Relaxed surfaces of Y2Zr3Ge4 (P21/c)

Miller indices refer to the conventional cell with roughly a = 7.5 Å, b = 7.5 Å, c = 7.3 Å, beta = 109.4°. A slab's termination, or an adsorbate's site, needn't be the most stable one. Unless it was free, the lattice is the bulk crystal's, which may come from another functional.

A (001) slab (32 Ge, 16 Y and 24 Zr atoms), relaxed in r2SCAN:
72
Lattice="7.4375 0 0 0 14.8768 0 0 0 28.9344" pbc="T T F"
Zr 1.354 3.904 7.834
Y 6.042 1.376 8.232
Y 6.122 8.682 8.292
Ge 0.81 6.505 8.447
Ge 0.623 14.13 8.391
Ge 3.93 3.361 8.629
Ge 4.128 10.673 8.709
Zr 2.281 1.204 9.33
Zr 6.099 12.461 9.337
Zr 6.064 4.995 9.392
Zr 2.39 8.678 9.397
Ge 0.229 2.8 10.09
Ge 0.253 10.197 10.112
Ge 4.621 14.618 10.141
Ge 4.655 7.185 10.211
Y 2.36 12.466 10.229
Y 2.44 5.061 10.58
Zr 7.375 0.006 11.056
Zr 7.41 7.439 11.06
Y 4.914 2.424 11.529
Y 4.951 9.891 11.545
Ge 7.173 12.157 11.932
Ge 2.714 0.231 11.982
Ge 7.173 4.698 11.99
Ge 2.745 7.705 12.06
Zr 1.248 9.873 12.725
Zr 4.964 13.555 12.748
Zr 1.221 2.404 12.76
Zr 4.985 6.109 12.783
Ge 3.45 3.965 13.509
Ge 6.498 8.414 13.54
Ge 3.468 11.415 13.523
Ge 6.464 0.98 13.554
Y 1.254 6.153 14.02
Y 1.274 13.589 13.989
Zr 6.253 11.166 14.447
Zr 6.219 3.711 14.487
Y 3.76 1.288 14.945
Y 3.78 8.724 14.915
Ge 1.566 3.462 15.411
Ge 5.974 6.462 15.395
Ge 1.584 10.912 15.425
Ge 6.007 13.897 15.38
Zr 0.07 1.321 16.186
Zr 3.786 5.003 16.21
Zr 0.05 8.767 16.151
Zr 3.813 12.473 16.174
Ge 2.289 7.172 16.874
Ge 5.299 10.179 16.945
Ge 5.299 2.72 17.003
Ge 2.32 14.646 16.952
Y 0.083 4.986 17.39
Y 0.12 12.453 17.405
Zr 5.062 7.438 17.874
Zr 5.097 14.871 17.878
Y 2.594 9.816 18.354
Y 2.675 2.411 18.705
Ge 0.379 7.692 18.723
Ge 0.413 0.258 18.793
Ge 4.781 4.679 18.823
Ge 4.805 12.077 18.844
Zr 2.644 6.199 19.537
Zr 6.408 9.882 19.543
Zr 6.372 2.415 19.598
Zr 2.753 13.672 19.605
Ge 0.906 4.204 20.226
Ge 1.104 11.516 20.305
Ge 4.411 0.746 20.543
Ge 4.224 8.372 20.488
Y 6.349 6.194 20.642
Y 6.43 13.501 20.702
Zr 3.68 10.973 21.1

A (001) slab with O added as an adsorbate (32 Ge, 1 O, 16 Y and 24 Zr atoms), relaxed in r2SCAN with the first 37 atoms held:
73
Lattice="7.4375 0 0 0 14.8768 0 0 0 28.9344" pbc="T T F"
Zr 1.354 3.904 6.584
Y 6.042 1.376 6.982
Y 6.122 8.682 7.042
Ge 0.623 14.13 7.141
Ge 0.81 6.505 7.197
Ge 3.93 3.361 7.379
Ge 4.128 10.673 7.459
Zr 2.281 1.204 8.08
Zr 6.064 4.995 8.142
Zr 2.39 8.678 8.147
Zr 6.099 12.461 8.087
Ge 0.229 2.8 8.84
Ge 0.253 10.197 8.862
Ge 4.621 14.618 8.891
Ge 4.655 7.185 8.961
Y 2.36 12.466 8.979
Y 2.44 5.061 9.33
Zr 7.375 0.006 9.806
Zr 7.41 7.439 9.81
Y 4.914 2.424 10.279
Y 4.951 9.891 10.295
Ge 2.714 0.231 10.732
Ge 7.173 4.698 10.74
Ge 7.173 12.157 10.682
Ge 2.745 7.705 10.81
Zr 1.221 2.404 11.51
Zr 4.985 6.109 11.533
Zr 1.248 9.873 11.475
Zr 4.964 13.555 11.498
Ge 6.464 0.98 12.304
Ge 3.45 3.965 12.259
Ge 6.498 8.414 12.29
Ge 3.468 11.415 12.273
Y 1.274 13.589 12.739
Y 1.254 6.153 12.77
Zr 6.219 3.711 13.237
Zr 6.253 11.166 13.197
Y 3.755 1.295 13.689
Y 3.79 8.728 13.672
Ge 5.974 6.46 14.149
Ge 6.015 13.907 14.126
Ge 1.56 3.465 14.164
Ge 1.582 10.911 14.175
Zr 0.067 1.324 14.939
Zr 0.052 8.762 14.902
Zr 3.824 12.482 14.891
Zr 3.78 4.999 14.964
Ge 2.291 7.169 15.614
Ge 5.311 10.173 15.719
Ge 2.315 14.648 15.703
Ge 5.3 2.721 15.757
Y 0.079 4.998 16.15
Y 0.113 12.437 16.169
Zr 5.101 0.001 16.621
Zr 5.07 7.451 16.628
Y 2.612 9.8 17.089
Y 2.67 2.403 17.467
Ge 0.357 7.736 17.505
Ge 4.772 12.083 17.46
Ge 0.409 0.234 17.55
Ge 4.772 4.672 17.574
Zr 6.375 2.4 18.349
Zr 2.622 6.194 18.278
Zr 2.745 13.674 18.357
Zr 6.382 9.963 18.465
Ge 1.191 11.534 18.937
Ge 0.901 4.189 18.981
Ge 4.186 8.317 19.202
Ge 4.426 0.712 19.296
Y 6.353 6.173 19.396
Y 6.357 13.306 19.532
Zr 3.816 10.953 19.903
O 5.663 11.38 20.299

A (001) slab with O added as an adsorbate (32 Ge, 1 O, 16 Y and 24 Zr atoms), relaxed in r2SCAN with the first 37 atoms held:
73
Lattice="7.4375 0 0 0 14.8768 0 0 0 28.9344" pbc="T T F"
Zr 1.354 3.904 6.584
Y 6.042 1.376 6.982
Y 6.122 8.682 7.042
Ge 0.623 14.13 7.141
Ge 0.81 6.505 7.197
Ge 3.93 3.361 7.379
Ge 4.128 10.673 7.459
Zr 2.281 1.204 8.08
Zr 6.064 4.995 8.142
Zr 2.39 8.678 8.147
Zr 6.099 12.461 8.087
Ge 0.229 2.8 8.84
Ge 0.253 10.197 8.862
Ge 4.621 14.618 8.891
Ge 4.655 7.185 8.961
Y 2.36 12.466 8.979
Y 2.44 5.061 9.33
Zr 7.375 0.006 9.806
Zr 7.41 7.439 9.81
Y 4.914 2.424 10.279
Y 4.951 9.891 10.295
Ge 2.714 0.231 10.732
Ge 7.173 4.698 10.74
Ge 7.173 12.157 10.682
Ge 2.745 7.705 10.81
Zr 1.221 2.404 11.51
Zr 4.985 6.109 11.533
Zr 1.248 9.873 11.475
Zr 4.964 13.555 11.498
Ge 6.464 0.98 12.304
Ge 3.45 3.965 12.259
Ge 6.498 8.414 12.29
Ge 3.468 11.415 12.273
Y 1.274 13.589 12.739
Y 1.254 6.153 12.77
Zr 6.219 3.711 13.237
Zr 6.253 11.166 13.197
Y 3.757 1.291 13.687
Y 3.783 8.729 13.667
Ge 5.975 6.457 14.145
Ge 6.009 13.9 14.131
Ge 1.564 3.459 14.16
Ge 1.583 10.913 14.182
Zr 0.062 1.322 14.942
Zr 0.052 8.76 14.893
Zr 3.82 12.472 14.924
Zr 3.782 5 14.96
Ge 2.297 7.171 15.621
Ge 5.308 10.175 15.708
Ge 2.313 14.653 15.697
Ge 5.297 2.722 15.754
Y 0.084 4.982 16.139
Y 0.109 12.444 16.18
Zr 5.068 7.443 16.62
Zr 5.094 14.872 16.628
Y 2.597 9.805 17.093
Y 2.657 2.418 17.443
Ge 0.388 7.676 17.466
Ge 4.792 12.085 17.539
Ge 0.388 0.237 17.559
Ge 4.78 4.68 17.571
Zr 6.371 2.412 18.345
Zr 2.65 6.207 18.296
Zr 6.455 9.843 18.294
Zr 2.708 13.685 18.341
Ge 0.908 4.209 18.974
Ge 1.109 11.54 19.001
Ge 4.266 8.356 19.23
Ge 4.372 0.769 19.256
Y 6.354 6.179 19.405
Y 6.268 13.367 19.65
Zr 3.782 11.033 19.939
O 5.212 11.925 20.806
